Relaxed structures: Im-3m Fe(100) on P63/mmc MnAs(10-10)

8 cells of Fe(100) on 3 of MnAs(10-10), with [001] along [0001]; the film is strained by −0.4% and −1.8% in the plane and +1.2% along its normal. The learned potential PET-MAD placed the film on the substrate, for up to three pairs of terminations. DFT then relaxed up to 6 Å on each side of the interface, with the rest of the substrate held and the rest of the film rigid, and the same atoms of each slab alone.

The interface (As24Fe72Mn24), relaxed in r2SCAN+rVV10:
120
Lattice="0 5.6858 0 -11.208 0 0 0 0 38.4" pbc="T T F"
As -7.472 1.421 6.688
As -3.736 1.421 6.688
As 0 1.421 6.688
Mn -9.34 0 7.766
Mn -5.604 0 7.766
Mn -1.868 0 7.766
Mn -9.34 2.843 7.766
Mn -5.604 2.843 7.766
Mn -1.868 2.843 7.766
As -7.472 4.264 8.845
As -3.736 4.264 8.845
As 0 4.264 8.845
As -9.34 1.421 9.923
As -5.604 1.421 9.923
As -1.868 1.421 9.923
Mn -7.472 0 11.002
Mn -3.736 0 11.002
Mn 0 0 11.002
Mn -7.472 2.843 11.002
Mn -3.736 2.843 11.002
Mn 0 2.843 11.002
As -9.34 4.264 12.08
As -5.604 4.264 12.08
As -1.868 4.264 12.08
As -7.472 1.421 13.159
As -3.736 1.421 13.159
As 0 1.421 13.159
Mn -1.869 0.002 14.196
Mn -1.869 2.841 14.196
Mn -9.316 0.004 14.268
Mn -5.629 0.004 14.269
Mn -9.316 2.839 14.267
Mn -5.629 2.839 14.269
As -3.729 4.264 15.235
As -0.008 4.264 15.233
As -7.473 4.264 15.406
As -1.87 1.421 16.309
As -9.335 1.422 16.432
As -5.612 1.421 16.436
Mn -3.672 0.017 17.314
Mn -0.066 0.017 17.312
Mn -3.672 2.826 17.314
Mn -0.066 2.826 17.312
Mn -7.476 0.002 17.599
Mn -7.476 2.84 17.6
As -9.689 4.265 18.644
As -5.25 4.265 18.657
As -1.869 4.264 18.652
Fe -3.373 0.162 19.993
Fe -0.369 0.161 19.994
Fe -3.374 2.682 19.993
Fe -0.368 2.681 19.993
Fe -8.722 0.2 20.116
Fe -6.237 0.199 20.116
Fe -8.722 2.643 20.117
Fe -6.237 2.646 20.117
Fe -10.234 4.264 21.448
Fe -4.72 4.265 21.447
Fe -1.871 4.264 21.38
Fe -1.873 1.422 21.485
Fe -10.254 1.422 21.587
Fe -4.701 1.422 21.584
Fe -7.479 4.265 21.561
Fe -7.478 1.422 21.743
Fe -3.26 2.872 22.927
Fe -0.488 2.872 22.928
Fe -3.26 5.657 22.927
Fe -0.488 5.657 22.928
Fe -8.905 2.87 23.024
Fe -6.05 2.87 23.022
Fe -8.905 5.66 23.024
Fe -6.05 5.66 23.022
Fe -10.307 1.422 24.433
Fe -4.649 1.422 24.433
Fe -1.874 1.422 24.41
Fe -10.31 4.265 24.438
Fe -4.645 4.265 24.438
Fe -1.874 4.265 24.415
Fe -7.478 1.422 24.461
Fe -7.477 4.265 24.453
Fe -8.879 0 25.883
Fe -6.077 0 25.883
Fe -3.275 0 25.883
Fe -0.473 0 25.883
Fe -8.879 2.843 25.883
Fe -6.077 2.843 25.883
Fe -3.275 2.843 25.883
Fe -0.473 2.843 25.883
Fe -10.28 1.422 27.328
Fe -7.478 1.422 27.328
Fe -4.676 1.422 27.328
Fe -1.874 1.422 27.328
Fe -10.28 4.264 27.328
Fe -7.478 4.264 27.328
Fe -4.676 4.264 27.328
Fe -1.874 4.264 27.328
Fe -8.879 0 28.773
Fe -6.077 0 28.773
Fe -3.275 0 28.773
Fe -0.473 0 28.773
Fe -8.879 2.843 28.773
Fe -6.077 2.843 28.773
Fe -3.275 2.843 28.773
Fe -0.473 2.843 28.773
Fe -10.28 1.422 30.219
Fe -7.478 1.422 30.219
Fe -4.676 1.422 30.219
Fe -1.874 1.422 30.219
Fe -10.28 4.264 30.219
Fe -7.478 4.264 30.219
Fe -4.676 4.264 30.219
Fe -1.874 4.264 30.219
Fe -8.879 0 31.664
Fe -6.077 0 31.664
Fe -3.275 0 31.664
Fe -0.473 0 31.664
Fe -8.879 2.843 31.664
Fe -6.077 2.843 31.664
Fe -3.275 2.843 31.664
Fe -0.473 2.843 31.664

The strained slab of Im-3m Fe(100) alone (Fe72), relaxed in r2SCAN+rVV10:
72
Lattice="0 5.6858 0 -11.208 0 0 0 0 25.6" pbc="T T F"
Fe -8.894 0.001 7.036
Fe -6.092 0.001 7.036
Fe -3.29 0.001 7.036
Fe -0.488 0.001 7.036
Fe -8.894 2.844 7.036
Fe -6.092 2.844 7.036
Fe -3.29 2.844 7.036
Fe -0.488 2.844 7.036
Fe -10.296 1.423 8.432
Fe -7.494 1.423 8.432
Fe -4.692 1.423 8.432
Fe -1.89 1.423 8.432
Fe -10.296 4.266 8.432
Fe -7.494 4.266 8.432
Fe -4.692 4.266 8.432
Fe -1.89 4.266 8.432
Fe -8.895 0.001 9.902
Fe -6.093 0.001 9.902
Fe -3.291 0.001 9.902
Fe -0.488 0.001 9.902
Fe -8.895 2.844 9.902
Fe -6.093 2.844 9.902
Fe -3.291 2.844 9.902
Fe -0.488 2.844 9.902
Fe -10.296 1.423 11.35
Fe -7.494 1.423 11.35
Fe -4.691 1.423 11.35
Fe -1.889 1.423 11.35
Fe -10.296 4.265 11.35
Fe -7.494 4.265 11.35
Fe -4.691 4.265 11.35
Fe -1.889 4.265 11.35
Fe -8.895 0.001 12.8
Fe -6.093 0.001 12.8
Fe -3.291 0.001 12.8
Fe -0.488 0.001 12.8
Fe -8.895 2.844 12.8
Fe -6.093 2.844 12.8
Fe -3.291 2.844 12.8
Fe -0.488 2.844 12.8
Fe -10.296 1.422 14.245
Fe -7.494 1.422 14.245
Fe -4.691 1.422 14.245
Fe -1.889 1.422 14.245
Fe -10.296 4.265 14.245
Fe -7.494 4.265 14.245
Fe -4.691 4.265 14.245
Fe -1.889 4.265 14.245
Fe -8.895 0.001 15.691
Fe -6.093 0.001 15.691
Fe -3.291 0.001 15.691
Fe -0.488 0.001 15.691
Fe -8.895 2.844 15.691
Fe -6.093 2.844 15.691
Fe -3.291 2.844 15.691
Fe -0.488 2.844 15.691
Fe -10.296 1.422 17.136
Fe -7.494 1.422 17.136
Fe -4.691 1.422 17.136
Fe -1.889 1.422 17.136
Fe -10.296 4.265 17.136
Fe -7.494 4.265 17.136
Fe -4.691 4.265 17.136
Fe -1.889 4.265 17.136
Fe -8.895 0.001 18.581
Fe -6.093 0.001 18.581
Fe -3.291 0.001 18.581
Fe -0.488 0.001 18.581
Fe -8.895 2.844 18.581
Fe -6.093 2.844 18.581
Fe -3.291 2.844 18.581
Fe -0.488 2.844 18.581
